Relaxed crystal structures

Gd2Zr2O7 (Ama2), relaxed in r2SCAN:
{"group": "Ama2", "cell": {"a": 7.448, "b": 10.44, "c": 7.528}, "sites": [["Gd", "4a", 0, 0, 0], ["Gd", "4b", 0.25, 0.2315, 0.2857], ["Zr", "4a", 0, 0, 0.521], ["Zr", "4b", 0.25, 0.2363, 0.748], ["O", "4b", 0.25, 0.0888, 0.5263], ["O", "4b", 0.25, 0.1381, 0.0035], ["O", "4b", 0.25, 0.3571, 0.5276], ["O", "8c", 0.0177, 0.3716, 0.2374], ["O", "8c", 0.0525, 0.3703, 0.823]]}

Gd2Zr2O7 (Amm2), relaxed in r2SCAN:
{"group": "Amm2", "cell": {"a": 7.435, "b": 7.477, "c": 10.5}, "sites": [["Gd", "4c", 0.2497, 0, 0], ["Gd", "4d", 0, 0.232, 0.2597], ["Zr", "4c", 0.2579, 0, 0.4924], ["Zr", "4e", 0.5, 0.2293, 0.728], ["O", "2a", 0, 0, 0.1281], ["O", "2a", 0, 0, 0.4211], ["O", "2a", 0, 0, 0.8631], ["O", "2b", 0.5, 0, 0.1419], ["O", "2b", 0.5, 0, 0.5942], ["O", "2b", 0.5, 0, 0.8438], ["O", "8f", 0.2365, 0.2182, 0.6191], ["O", "8f", 0.3011, 0.2022, 0.3621]]}

Gd2Zr2O7 (Cc), relaxed in r2SCAN:
{"group": "Cc", "cell": {"a": 13.007, "b": 7.457, "c": 6.407, "beta": 109.67}, "sites": [["Gd", "4a", 0, 0.1257, 0], ["Gd", "4a", 0.0207, 0.3706, 0.5248], ["Zr", "4a", 0.2538, 0.1334, 0.482], ["Zr", "4a", 0.2588, 0.401, 0.0367], ["O", "4a", 0.0795, 0.1191, 0.3727], ["O", "4a", 0.0909, 0.375, 0.9234], ["O", "4a", 0.2203, 0.3359, 0.6766], ["O", "4a", 0.238, 0.1025, 0.1465], ["O", "4a", 0.3053, 0.3827, 0.3811], ["O", "4a", 0.4215, 0.105, 0.6305], ["O", "4a", 0.4247, 0.3527, 0.1102]]}
